Relaxed structures from a DFT study of these cases:
- a single Rh adatom on Ti(0001)
- a 2-atom Rh cluster on Ti(0001)
- a 3-atom Rh cluster on Ti(0001)
- a 4-atom Rh cluster on Ti(0001)
- a 5-atom Rh cluster on Ti(0001)
- a 6-atom Rh cluster on Ti(0001)

They can include metastable forms and reference structures, such as a clean host or a free molecule. Learned potentials proposed many of the starting structures, and made any amorphous part.

A slab (RhTi64, net moment 13.7 μB), relaxed in PBEsol with the first 32 atoms held:
65
Lattice="11.6044 0 0 5.8022 10.0497 0 0 0 25.1666" pbc="T T F"
Ti 0 0 1.982
Ti 2.901 0 1.982
Ti 5.802 0 1.982
Ti 8.703 0 1.982
Ti 1.45 2.512 1.982
Ti 4.352 2.512 1.982
Ti 7.253 2.512 1.982
Ti 10.154 2.512 1.982
Ti 2.901 5.025 1.982
Ti 5.802 5.025 1.982
Ti 8.703 5.025 1.982
Ti 11.604 5.025 1.982
Ti 4.352 7.537 1.982
Ti 7.253 7.537 1.982
Ti 10.154 7.537 1.982
Ti 13.055 7.537 1.982
Ti 2.901 1.675 4.273
Ti 5.802 1.675 4.273
Ti 8.703 1.675 4.273
Ti 11.604 1.675 4.273
Ti 4.352 4.187 4.273
Ti 7.253 4.187 4.273
Ti 10.154 4.187 4.273
Ti 13.055 4.187 4.273
Ti 5.802 6.7 4.273
Ti 8.703 6.7 4.273
Ti 11.604 6.7 4.273
Ti 14.506 6.7 4.273
Ti 7.253 9.212 4.273
Ti 10.154 9.212 4.273
Ti 13.055 9.212 4.273
Ti 15.956 9.212 4.273
Ti 2.899 -0.001 6.639
Ti 7.224 2.498 6.59
Ti 10.18 2.5 6.584
Ti 2.9 4.948 6.626
Ti 8.705 5.055 6.585
Ti 4.42 7.578 6.625
Ti 12.987 7.576 6.626
Ti 5.827 0.053 6.694
Ti 11.577 0.051 6.699
Ti 4.408 2.508 6.693
Ti 12.998 2.514 6.699
Ti 5.721 5.077 6.654
Ti 11.691 5.077 6.651
Ti 7.282 7.489 6.698
Ti 10.126 7.489 6.698
Ti 14.51 9.953 6.653
Ti 8.704 1.682 8.726
Ti 7.261 4.185 8.729
Ti 10.155 4.188 8.719
Ti 14.506 6.701 8.669
Ti 2.897 1.663 8.779
Ti 4.317 4.187 8.837
Ti 13.087 4.19 8.845
Ti 5.78 6.729 8.844
Ti 11.622 6.728 8.845
Ti 7.261 9.217 8.782
Ti 10.142 9.216 8.779
Ti 13.037 9.183 8.837
Ti 15.971 9.179 8.845
Ti 5.874 1.718 8.892
Ti 11.52 1.722 8.895
Ti 8.703 6.606 8.893
Rh 8.721 3.356 10.404

A slab (RhTi64, net moment 13.8 μB), relaxed in PBEsol with the first 32 atoms held:
65
Lattice="11.6044 0 0 5.8022 10.0497 0 0 0 25.1666" pbc="T T F"
Ti 0 0 1.982
Ti 2.901 0 1.982
Ti 5.802 0 1.982
Ti 8.703 0 1.982
Ti 1.45 2.512 1.982
Ti 4.352 2.512 1.982
Ti 7.253 2.512 1.982
Ti 10.154 2.512 1.982
Ti 2.901 5.025 1.982
Ti 5.802 5.025 1.982
Ti 8.703 5.025 1.982
Ti 11.604 5.025 1.982
Ti 4.352 7.537 1.982
Ti 7.253 7.537 1.982
Ti 10.154 7.537 1.982
Ti 13.055 7.537 1.982
Ti 2.901 1.675 4.273
Ti 5.802 1.675 4.273
Ti 8.703 1.675 4.273
Ti 11.604 1.675 4.273
Ti 4.352 4.187 4.273
Ti 7.253 4.187 4.273
Ti 10.154 4.187 4.273
Ti 13.055 4.187 4.273
Ti 5.802 6.7 4.273
Ti 8.703 6.7 4.273
Ti 11.604 6.7 4.273
Ti 14.506 6.7 4.273
Ti 7.253 9.212 4.273
Ti 10.154 9.212 4.273
Ti 13.055 9.212 4.273
Ti 15.956 9.212 4.273
Ti 4.351 2.438 6.627
Ti 10.153 2.542 6.588
Ti 1.535 2.561 6.649
Ti 5.872 5.064 6.629
Ti 14.441 5.061 6.626
Ti 10.156 7.538 6.642
Ti 5.827 10.035 6.587
Ti 14.478 10.036 6.59
Ti 2.845 -0.001 6.697
Ti 7.175 2.562 6.653
Ti 8.737 4.981 6.693
Ti 11.578 4.977 6.696
Ti 4.355 7.443 6.652
Ti 7.23 7.591 6.695
Ti 13.082 7.586 6.692
Ti 11.659 10.047 6.692
Ti 8.714 1.671 8.734
Ti 11.607 1.676 8.724
Ti 4.355 4.189 8.674
Ti 15.958 9.22 8.729
Ti 2.936 1.679 8.844
Ti 5.773 1.678 8.837
Ti 7.247 4.216 8.842
Ti 13.078 4.215 8.844
Ti 5.823 6.677 8.842
Ti 8.713 6.707 8.779
Ti 11.599 6.704 8.781
Ti 14.494 6.67 8.838
Ti 10.153 9.206 8.781
Ti 10.158 4.098 8.892
Ti 7.173 9.262 8.895
Ti 13.127 9.254 8.889
Rh 10.171 0.839 10.41

A slab (RhTi64, net moment 4.2 μB), relaxed in r2SCAN+rVV10 with the first 32 atoms held:
65
Lattice="11.712 0 0 5.856 10.1429 0 0 0 25.4" pbc="T T F"
Ti 0 0 2
Ti 2.928 0 2
Ti 5.856 0 2
Ti 8.784 0 2
Ti 1.464 2.535 2
Ti 4.392 2.535 2
Ti 7.32 2.535 2
Ti 10.248 2.535 2
Ti 2.928 5.072 2
Ti 5.856 5.072 2
Ti 8.784 5.072 2
Ti 11.712 5.072 2
Ti 4.392 7.607 2
Ti 7.32 7.607 2
Ti 10.248 7.607 2
Ti 13.176 7.607 2
Ti 2.928 1.691 4.313
Ti 5.856 1.691 4.313
Ti 8.784 1.691 4.313
Ti 11.712 1.691 4.313
Ti 4.392 4.226 4.313
Ti 7.32 4.226 4.313
Ti 10.248 4.226 4.313
Ti 13.176 4.226 4.313
Ti 5.856 6.762 4.313
Ti 8.784 6.762 4.313
Ti 11.712 6.762 4.313
Ti 14.64 6.762 4.313
Ti 7.32 9.297 4.313
Ti 10.248 9.297 4.313
Ti 13.176 9.297 4.313
Ti 16.104 9.297 4.313
Ti 10.244 2.542 6.708
Ti 5.861 10.138 6.706
Ti 14.633 10.141 6.709
Ti 4.393 2.513 6.783
Ti 1.5 2.557 6.757
Ti 7.287 2.554 6.759
Ti 5.876 5.082 6.782
Ti 8.794 5.059 6.799
Ti 11.702 5.056 6.799
Ti 14.621 5.083 6.783
Ti 4.391 7.567 6.758
Ti 7.312 7.625 6.8
Ti 10.248 7.607 6.761
Ti 13.184 7.621 6.798
Ti 8.764 10.141 6.8
Ti 11.727 10.141 6.798
Ti 8.796 1.683 8.913
Ti 11.703 1.685 8.904
Ti 16.104 9.309 8.907
Ti 2.926 1.693 8.99
Ti 5.86 1.691 8.991
Ti 10.248 4.143 9.008
Ti 4.392 4.226 8.955
Ti 7.321 4.222 8.99
Ti 13.177 4.223 8.99
Ti 5.853 6.763 8.99
Ti 8.79 6.768 8.969
Ti 11.703 6.765 8.968
Ti 14.642 6.763 8.991
Ti 7.244 9.342 9.011
Ti 10.245 9.289 8.969
Ti 13.246 9.337 9.006
Rh 10.261 0.843 10.599

A slab (RhTi64, net moment 7 μB), relaxed in RPBE with the first 32 atoms held:
65
Lattice="11.8676 0 0 5.9338 10.2777 0 0 0 25.7376" pbc="T T F"
Ti 0 0 2.027
Ti 2.967 0 2.027
Ti 5.934 0 2.027
Ti 8.9 0 2.027
Ti 1.483 2.569 2.027
Ti 4.451 2.569 2.027
Ti 7.418 2.569 2.027
Ti 10.384 2.569 2.027
Ti 2.967 5.139 2.027
Ti 5.934 5.139 2.027
Ti 8.9 5.139 2.027
Ti 11.867 5.139 2.027
Ti 4.451 7.708 2.027
Ti 7.418 7.708 2.027
Ti 10.384 7.708 2.027
Ti 13.351 7.708 2.027
Ti 2.967 1.713 4.37
Ti 5.934 1.713 4.37
Ti 8.9 1.713 4.37
Ti 11.867 1.713 4.37
Ti 4.451 4.282 4.37
Ti 7.418 4.282 4.37
Ti 10.384 4.282 4.37
Ti 13.351 4.282 4.37
Ti 5.934 6.852 4.37
Ti 8.9 6.852 4.37
Ti 11.867 6.852 4.37
Ti 14.835 6.852 4.37
Ti 7.418 9.421 4.37
Ti 10.384 9.421 4.37
Ti 13.351 9.421 4.37
Ti 16.318 9.421 4.37
Ti 4.45 2.525 6.829
Ti 1.534 2.599 6.808
Ti 7.366 2.596 6.809
Ti 10.38 2.595 6.765
Ti 5.97 5.159 6.828
Ti 14.795 5.161 6.83
Ti 4.447 7.649 6.808
Ti 10.382 7.707 6.802
Ti 5.955 10.263 6.764
Ti 14.811 10.266 6.764
Ti 8.922 5.103 6.852
Ti 11.843 5.101 6.852
Ti 7.396 7.747 6.852
Ti 13.369 7.746 6.852
Ti 8.855 10.275 6.852
Ti 11.908 10.274 6.852
Ti 2.96 1.714 9.042
Ti 5.936 1.713 9.045
Ti 8.915 1.703 8.982
Ti 11.849 1.702 8.978
Ti 4.448 4.282 8.981
Ti 7.412 4.275 9.043
Ti 13.347 4.277 9.043
Ti 5.925 6.851 9.042
Ti 8.913 6.86 9.005
Ti 11.848 6.859 9.004
Ti 14.834 6.854 9.045
Ti 10.38 9.402 9.005
Ti 16.316 9.437 8.979
Ti 10.381 4.204 9.089
Ti 7.347 9.459 9.09
Ti 13.416 9.458 9.087
Rh 10.388 0.853 10.709

A slab (Rh2Ti64, net moment 12.5 μB), relaxed in PBEsol with the first 32 atoms held:
66
Lattice="11.6044 0 0 5.8022 10.0497 0 0 0 25.1666" pbc="T T F"
Ti 0 0 1.982
Ti 2.901 0 1.982
Ti 5.802 0 1.982
Ti 8.703 0 1.982
Ti 1.45 2.512 1.982
Ti 4.352 2.512 1.982
Ti 7.253 2.512 1.982
Ti 10.154 2.512 1.982
Ti 2.901 5.025 1.982
Ti 5.802 5.025 1.982
Ti 8.703 5.025 1.982
Ti 11.604 5.025 1.982
Ti 4.352 7.537 1.982
Ti 7.253 7.537 1.982
Ti 10.154 7.537 1.982
Ti 13.055 7.537 1.982
Ti 2.901 1.675 4.273
Ti 5.802 1.675 4.273
Ti 8.703 1.675 4.273
Ti 11.604 1.675 4.273
Ti 4.352 4.187 4.273
Ti 7.253 4.187 4.273
Ti 10.154 4.187 4.273
Ti 13.055 4.187 4.273
Ti 5.802 6.7 4.273
Ti 8.703 6.7 4.273
Ti 11.604 6.7 4.273
Ti 14.506 6.7 4.273
Ti 7.253 9.212 4.273
Ti 10.154 9.212 4.273
Ti 13.055 9.212 4.273
Ti 15.956 9.212 4.273
Ti 0.027 0.009 6.602
Ti 8.687 0.013 6.561
Ti 1.488 2.508 6.642
Ti 4.296 2.506 6.634
Ti 7.253 2.562 6.608
Ti 10.168 2.553 6.615
Ti 14.491 5.036 6.609
Ti 11.593 10.017 6.609
Ti 5.872 4.997 6.66
Ti 8.695 5.016 6.705
Ti 11.543 5.008 6.656
Ti 4.322 7.424 6.663
Ti 13.099 7.464 6.677
Ti 7.203 7.605 6.693
Ti 10.178 7.595 6.689
Ti 8.715 10.027 6.746
Ti 4.35 4.221 8.744
Ti 15.946 9.18 8.721
Ti 8.709 1.627 8.818
Ti 5.818 1.67 8.758
Ti 11.583 1.671 8.797
Ti 13.045 4.218 8.755
Ti 5.843 6.642 8.835
Ti 11.565 6.666 8.82
Ti 8.695 6.752 8.788
Ti 13.078 9.2 8.782
Ti 2.894 1.686 8.856
Ti 7.256 4.147 8.888
Ti 10.144 4.171 8.868
Ti 14.506 6.599 8.88
Ti 7.174 9.271 8.904
Ti 10.231 9.264 8.909
Rh 10.22 0.664 10.455
Rh 7.165 0.765 10.468

A slab (Rh2Ti64, net moment 12.5 μB), relaxed in PBEsol with the first 32 atoms held:
66
Lattice="11.6044 0 0 5.8022 10.0497 0 0 0 25.1666" pbc="T T F"
Ti 0 0 1.982
Ti 2.901 0 1.982
Ti 5.802 0 1.982
Ti 8.703 0 1.982
Ti 1.45 2.512 1.982
Ti 4.352 2.512 1.982
Ti 7.253 2.512 1.982
Ti 10.154 2.512 1.982
Ti 2.901 5.025 1.982
Ti 5.802 5.025 1.982
Ti 8.703 5.025 1.982
Ti 11.604 5.025 1.982
Ti 4.352 7.537 1.982
Ti 7.253 7.537 1.982
Ti 10.154 7.537 1.982
Ti 13.055 7.537 1.982
Ti 2.901 1.675 4.273
Ti 5.802 1.675 4.273
Ti 8.703 1.675 4.273
Ti 11.604 1.675 4.273
Ti 4.352 4.187 4.273
Ti 7.253 4.187 4.273
Ti 10.154 4.187 4.273
Ti 13.055 4.187 4.273
Ti 5.802 6.7 4.273
Ti 8.703 6.7 4.273
Ti 11.604 6.7 4.273
Ti 14.506 6.7 4.273
Ti 7.253 9.212 4.273
Ti 10.154 9.212 4.273
Ti 13.055 9.212 4.273
Ti 15.956 9.212 4.273
Ti 8.665 0.036 6.612
Ti 11.603 0.057 6.594
Ti 4.388 2.526 6.609
Ti 4.393 7.541 6.559
Ti 7.244 7.469 6.622
Ti 13.02 7.574 6.6
Ti 8.777 10.043 6.63
Ti 11.582 10.048 6.649
Ti 7.301 2.514 6.657
Ti 10.183 2.49 6.714
Ti 12.98 2.475 6.664
Ti 2.916 4.888 6.655
Ti 5.75 4.996 6.694
Ti 8.706 5.063 6.682
Ti 11.666 5.095 6.697
Ti 10.127 7.521 6.739
Ti 2.91 1.712 8.738
Ti 14.505 6.66 8.683
Ti 7.241 9.208 8.725
Ti 5.815 1.703 8.769
Ti 13.009 4.111 8.844
Ti 7.28 4.186 8.812
Ti 10.169 4.226 8.791
Ti 13.078 9.206 8.834
Ti 15.936 9.183 8.785
Ti 11.612 1.6 8.916
Ti 8.703 1.673 8.852
Ti 4.345 4.093 8.877
Ti 5.757 6.723 8.853
Ti 8.632 6.736 8.897
Ti 11.675 6.76 8.894
Ti 10.173 9.222 8.857
Rh 14.49 8.149 10.441
Rh 5.876 8.448 10.473

A slab (Rh2Ti64, net moment 6.6 μB), relaxed in r2SCAN+rVV10 with the first 32 atoms held:
66
Lattice="11.712 0 0 5.856 10.1429 0 0 0 25.4" pbc="T T F"
Ti 0 0 2
Ti 2.928 0 2
Ti 5.856 0 2
Ti 8.784 0 2
Ti 1.464 2.535 2
Ti 4.392 2.535 2
Ti 7.32 2.535 2
Ti 10.248 2.535 2
Ti 2.928 5.072 2
Ti 5.856 5.072 2
Ti 8.784 5.072 2
Ti 11.712 5.072 2
Ti 4.392 7.607 2
Ti 7.32 7.607 2
Ti 10.248 7.607 2
Ti 13.176 7.607 2
Ti 2.928 1.691 4.313
Ti 5.856 1.691 4.313
Ti 8.784 1.691 4.313
Ti 11.712 1.691 4.313
Ti 4.392 4.226 4.313
Ti 7.32 4.226 4.313
Ti 10.248 4.226 4.313
Ti 13.176 4.226 4.313
Ti 5.856 6.762 4.313
Ti 8.784 6.762 4.313
Ti 11.712 6.762 4.313
Ti 14.64 6.762 4.313
Ti 7.32 9.297 4.313
Ti 10.248 9.297 4.313
Ti 13.176 9.297 4.313
Ti 16.104 9.297 4.313
Ti 0.012 0.013 6.732
Ti 7.289 2.564 6.707
Ti 10.289 2.559 6.713
Ti 11.711 10.132 6.739
Ti 14.63 10.139 6.664
Ti 1.48 2.54 6.765
Ti 4.366 2.538 6.757
Ti 8.776 5.045 6.819
Ti 5.88 5.069 6.803
Ti 11.694 5.082 6.801
Ti 14.637 5.077 6.78
Ti 4.388 7.574 6.771
Ti 7.303 7.633 6.793
Ti 10.251 7.624 6.791
Ti 13.185 7.595 6.783
Ti 8.788 10.124 6.821
Ti 5.878 1.695 8.935
Ti 8.789 1.693 8.877
Ti 16.072 9.33 8.909
Ti 2.924 1.692 8.974
Ti 11.685 1.694 8.966
Ti 4.394 4.223 8.962
Ti 7.311 4.155 9.035
Ti 10.251 4.174 9.018
Ti 13.167 4.226 8.966
Ti 5.865 6.761 8.987
Ti 8.778 6.771 8.966
Ti 11.705 6.78 8.986
Ti 14.639 6.751 8.992
Ti 7.246 9.333 9.029
Ti 10.316 9.332 9.028
Ti 13.219 9.347 8.954
Rh 10.24 0.772 10.613
Rh 7.308 0.863 10.622

A slab (Rh2Ti64, net moment 8.7 μB), relaxed in RPBE with the first 32 atoms held:
66
Lattice="11.8676 0 0 5.9338 10.2777 0 0 0 25.7376" pbc="T T F"
Ti 0 0 2.027
Ti 2.967 0 2.027
Ti 5.934 0 2.027
Ti 8.9 0 2.027
Ti 1.483 2.569 2.027
Ti 4.451 2.569 2.027
Ti 7.418 2.569 2.027
Ti 10.384 2.569 2.027
Ti 2.967 5.139 2.027
Ti 5.934 5.139 2.027
Ti 8.9 5.139 2.027
Ti 11.867 5.139 2.027
Ti 4.451 7.708 2.027
Ti 7.418 7.708 2.027
Ti 10.384 7.708 2.027
Ti 13.351 7.708 2.027
Ti 2.967 1.713 4.37
Ti 5.934 1.713 4.37
Ti 8.9 1.713 4.37
Ti 11.867 1.713 4.37
Ti 4.451 4.282 4.37
Ti 7.418 4.282 4.37
Ti 10.384 4.282 4.37
Ti 13.351 4.282 4.37
Ti 5.934 6.852 4.37
Ti 8.9 6.852 4.37
Ti 11.867 6.852 4.37
Ti 14.835 6.852 4.37
Ti 7.418 9.421 4.37
Ti 10.384 9.421 4.37
Ti 13.351 9.421 4.37
Ti 16.318 9.421 4.37
Ti 8.906 0.037 6.737
Ti 5.907 0.004 6.766
Ti 1.513 2.569 6.803
Ti 4.421 2.569 6.809
Ti 7.43 2.586 6.791
Ti 10.361 2.594 6.792
Ti 5.962 5.117 6.83
Ti 11.831 5.114 6.836
Ti 14.835 5.152 6.808
Ti 13.382 7.642 6.807
Ti 16.28 7.65 6.815
Ti 7.394 7.753 6.849
Ti 10.412 7.761 6.848
Ti 5.958 10.268 6.769
Ti 8.904 5.16 6.859
Ti 8.9 10.253 6.899
Ti 2.962 1.728 9.048
Ti 5.962 1.712 9.011
Ti 11.836 1.712 8.999
Ti 4.445 4.299 9.001
Ti 7.421 4.258 9.05
Ti 13.354 4.293 8.997
Ti 5.947 6.836 9.026
Ti 11.846 6.835 9.028
Ti 8.907 6.917 9.017
Ti 13.362 9.411 8.951
Ti 16.305 9.416 8.971
Ti 8.895 1.648 9.108
Ti 10.373 4.247 9.061
Ti 14.831 6.8 9.066
Ti 7.337 9.468 9.106
Ti 10.471 9.474 9.109
Rh 7.272 0.667 10.738
Rh 10.519 0.701 10.744

A slab (Rh3Ti64, net moment 11.9 μB), relaxed in PBEsol with the first 32 atoms held:
67
Lattice="11.6044 0 0 5.8022 10.0497 0 0 0 25.1666" pbc="T T F"
Ti 0 0 1.982
Ti 2.901 0 1.982
Ti 5.802 0 1.982
Ti 8.703 0 1.982
Ti 1.45 2.512 1.982
Ti 4.352 2.512 1.982
Ti 7.253 2.512 1.982
Ti 10.154 2.512 1.982
Ti 2.901 5.025 1.982
Ti 5.802 5.025 1.982
Ti 8.703 5.025 1.982
Ti 11.604 5.025 1.982
Ti 4.352 7.537 1.982
Ti 7.253 7.537 1.982
Ti 10.154 7.537 1.982
Ti 13.055 7.537 1.982
Ti 2.901 1.675 4.273
Ti 5.802 1.675 4.273
Ti 8.703 1.675 4.273
Ti 11.604 1.675 4.273
Ti 4.352 4.187 4.273
Ti 7.253 4.187 4.273
Ti 10.154 4.187 4.273
Ti 13.055 4.187 4.273
Ti 5.802 6.7 4.273
Ti 8.703 6.7 4.273
Ti 11.604 6.7 4.273
Ti 14.506 6.7 4.273
Ti 7.253 9.212 4.273
Ti 10.154 9.212 4.273
Ti 13.055 9.212 4.273
Ti 15.956 9.212 4.273
Ti 10.07 2.483 6.536
Ti 11.653 4.94 6.54
Ti 1.543 2.61 6.63
Ti 5.763 4.984 6.65
Ti 8.598 5.136 6.639
Ti 4.345 7.492 6.642
Ti 10.097 7.478 6.565
Ti 13.172 7.617 6.59
Ti 5.821 9.92 6.6
Ti 11.661 10.029 6.607
Ti 2.785 0.096 6.666
Ti 8.748 0.079 6.719
Ti 4.388 2.436 6.7
Ti 7.345 7.566 6.712
Ti 7.315 2.503 6.762
Ti 14.411 5.07 6.761
Ti 11.598 1.652 8.609
Ti 11.682 6.725 8.641
Ti 10.08 4.202 8.665
Ti 10.135 9.233 8.68
Ti 4.311 4.157 8.805
Ti 7.214 4.235 8.847
Ti 5.846 6.681 8.767
Ti 15.982 9.152 8.813
Ti 5.819 1.601 8.872
Ti 2.85 1.769 8.887
Ti 14.519 6.76 8.887
Ti 7.228 9.208 8.886
Ti 13.042 9.236 8.868
Ti 8.854 1.743 8.971
Ti 12.88 4.177 9.001
Ti 8.86 6.733 9.028
Rh 11.083 2.968 10.44
Rh 11.373 8.399 10.417
Rh 10.666 5.701 10.475

A slab (Rh3Ti64, net moment 11.7 μB), relaxed in PBEsol with the first 32 atoms held:
67
Lattice="11.6044 0 0 5.8022 10.0497 0 0 0 25.1666" pbc="T T F"
Ti 0 0 1.982
Ti 2.901 0 1.982
Ti 5.802 0 1.982
Ti 8.703 0 1.982
Ti 1.45 2.512 1.982
Ti 4.352 2.512 1.982
Ti 7.253 2.512 1.982
Ti 10.154 2.512 1.982
Ti 2.901 5.025 1.982
Ti 5.802 5.025 1.982
Ti 8.703 5.025 1.982
Ti 11.604 5.025 1.982
Ti 4.352 7.537 1.982
Ti 7.253 7.537 1.982
Ti 10.154 7.537 1.982
Ti 13.055 7.537 1.982
Ti 2.901 1.675 4.273
Ti 5.802 1.675 4.273
Ti 8.703 1.675 4.273
Ti 11.604 1.675 4.273
Ti 4.352 4.187 4.273
Ti 7.253 4.187 4.273
Ti 10.154 4.187 4.273
Ti 13.055 4.187 4.273
Ti 5.802 6.7 4.273
Ti 8.703 6.7 4.273
Ti 11.604 6.7 4.273
Ti 14.506 6.7 4.273
Ti 7.253 9.212 4.273
Ti 10.154 9.212 4.273
Ti 13.055 9.212 4.273
Ti 15.956 9.212 4.273
Ti 2.983 0.017 6.586
Ti 8.621 0.018 6.587
Ti 11.604 0.106 6.552
Ti 4.384 2.541 6.638
Ti 7.221 2.54 6.637
Ti 2.889 4.926 6.645
Ti 8.713 4.927 6.645
Ti 4.418 7.504 6.583
Ti 7.185 7.503 6.583
Ti 10.181 7.58 6.638
Ti 13.027 7.58 6.638
Ti 5.802 0.035 6.695
Ti 10.219 2.486 6.696
Ti 12.989 2.487 6.695
Ti 11.604 5.127 6.74
Ti 5.801 5.099 6.771
Ti 8.691 6.685 8.717
Ti 14.516 6.684 8.716
Ti 7.279 9.247 8.694
Ti 15.93 9.248 8.693
Ti 2.918 1.7 8.779
Ti 5.801 1.746 8.823
Ti 8.686 1.7 8.78
Ti 10.187 4.148 8.842
Ti 13.02 4.147 8.842
Ti 11.604 1.588 8.949
Ti 4.331 4.166 8.862
Ti 7.271 4.167 8.86
Ti 11.604 6.812 8.936
Ti 10.112 9.207 8.881
Ti 13.096 9.207 8.881
Ti 5.801 6.845 9.024
Rh 8.577 8.199 10.453
Rh 14.631 8.197 10.453
Rh 5.802 8.781 10.507

A slab (Rh3Ti64, net moment 8.9 μB), relaxed in r2SCAN+rVV10 with the first 32 atoms held:
67
Lattice="11.712 0 0 5.856 10.1429 0 0 0 25.4" pbc="T T F"
Ti 0 0 2
Ti 2.928 0 2
Ti 5.856 0 2
Ti 8.784 0 2
Ti 1.464 2.535 2
Ti 4.392 2.535 2
Ti 7.32 2.535 2
Ti 10.248 2.535 2
Ti 2.928 5.072 2
Ti 5.856 5.072 2
Ti 8.784 5.072 2
Ti 11.712 5.072 2
Ti 4.392 7.607 2
Ti 7.32 7.607 2
Ti 10.248 7.607 2
Ti 13.176 7.607 2
Ti 2.928 1.691 4.313
Ti 5.856 1.691 4.313
Ti 8.784 1.691 4.313
Ti 11.712 1.691 4.313
Ti 4.392 4.226 4.313
Ti 7.32 4.226 4.313
Ti 10.248 4.226 4.313
Ti 13.176 4.226 4.313
Ti 5.856 6.762 4.313
Ti 8.784 6.762 4.313
Ti 11.712 6.762 4.313
Ti 14.64 6.762 4.313
Ti 7.32 9.297 4.313
Ti 10.248 9.297 4.313
Ti 13.176 9.297 4.313
Ti 16.104 9.297 4.313
Ti 10.199 2.5 6.632
Ti 11.757 4.997 6.637
Ti 8.706 5.179 6.744
Ti 10.191 7.565 6.658
Ti 13.263 7.698 6.703
Ti 5.87 10.043 6.727
Ti 11.771 10.135 6.705
Ti 2.837 0.08 6.756
Ti 8.797 0.055 6.826
Ti 4.417 2.476 6.801
Ti 1.533 2.62 6.76
Ti 5.823 5.03 6.775
Ti 4.398 7.558 6.787
Ti 7.389 7.619 6.834
Ti 7.396 2.557 6.858
Ti 14.542 5.092 6.854
Ti 11.697 1.665 8.778
Ti 10.187 4.226 8.78
Ti 11.768 6.765 8.76
Ti 10.251 9.309 8.8
Ti 5.879 1.64 8.997
Ti 2.877 1.736 9.022
Ti 4.324 4.203 8.965
Ti 7.339 4.283 9.015
Ti 5.906 6.72 8.952
Ti 14.587 6.782 9.03
Ti 16.098 9.249 8.963
Ti 7.333 9.294 9.019
Ti 13.14 9.297 9.023
Ti 8.941 1.723 9.089
Ti 12.971 4.218 9.141
Ti 8.967 6.793 9.156
Rh 11.114 2.975 10.592
Rh 10.763 5.725 10.606
Rh 11.418 8.43 10.554

A slab (Rh3Ti64, net moment 11.2 μB), relaxed in RPBE with the first 32 atoms held:
67
Lattice="11.8676 0 0 5.9338 10.2777 0 0 0 25.7376" pbc="T T F"
Ti 0 0 2.027
Ti 2.967 0 2.027
Ti 5.934 0 2.027
Ti 8.9 0 2.027
Ti 1.483 2.569 2.027
Ti 4.451 2.569 2.027
Ti 7.418 2.569 2.027
Ti 10.384 2.569 2.027
Ti 2.967 5.139 2.027
Ti 5.934 5.139 2.027
Ti 8.9 5.139 2.027
Ti 11.867 5.139 2.027
Ti 4.451 7.708 2.027
Ti 7.418 7.708 2.027
Ti 10.384 7.708 2.027
Ti 13.351 7.708 2.027
Ti 2.967 1.713 4.37
Ti 5.934 1.713 4.37
Ti 8.9 1.713 4.37
Ti 11.867 1.713 4.37
Ti 4.451 4.282 4.37
Ti 7.418 4.282 4.37
Ti 10.384 4.282 4.37
Ti 13.351 4.282 4.37
Ti 5.934 6.852 4.37
Ti 8.9 6.852 4.37
Ti 11.867 6.852 4.37
Ti 14.835 6.852 4.37
Ti 7.418 9.421 4.37
Ti 10.384 9.421 4.37
Ti 13.351 9.421 4.37
Ti 16.318 9.421 4.37
Ti 10.313 2.546 6.707
Ti 11.919 5.081 6.724
Ti 10.342 7.648 6.737
Ti 2.864 0.075 6.818
Ti 1.559 2.656 6.797
Ti 5.9 5.106 6.826
Ti 8.813 5.234 6.794
Ti 4.435 7.682 6.824
Ti 13.428 7.758 6.76
Ti 5.95 10.166 6.773
Ti 11.911 10.271 6.762
Ti 8.943 0.066 6.874
Ti 4.491 2.499 6.866
Ti 7.468 2.548 6.925
Ti 14.76 5.155 6.914
Ti 7.493 7.733 6.872
Ti 11.854 1.698 8.847
Ti 10.332 4.302 8.901
Ti 11.913 6.879 8.928
Ti 10.374 9.432 8.898
Ti 4.42 4.239 9.028
Ti 7.401 4.317 9.049
Ti 5.963 6.825 8.994
Ti 16.345 9.379 9.027
Ti 5.945 1.616 9.088
Ti 2.925 1.778 9.074
Ti 14.831 6.893 9.074
Ti 7.396 9.424 9.078
Ti 13.335 9.431 9.054
Ti 9.057 1.771 9.162
Ti 13.18 4.263 9.197
Ti 9.019 6.859 9.199
Rh 11.347 3.057 10.708
Rh 11.674 8.677 10.685
Rh 10.742 5.89 10.752
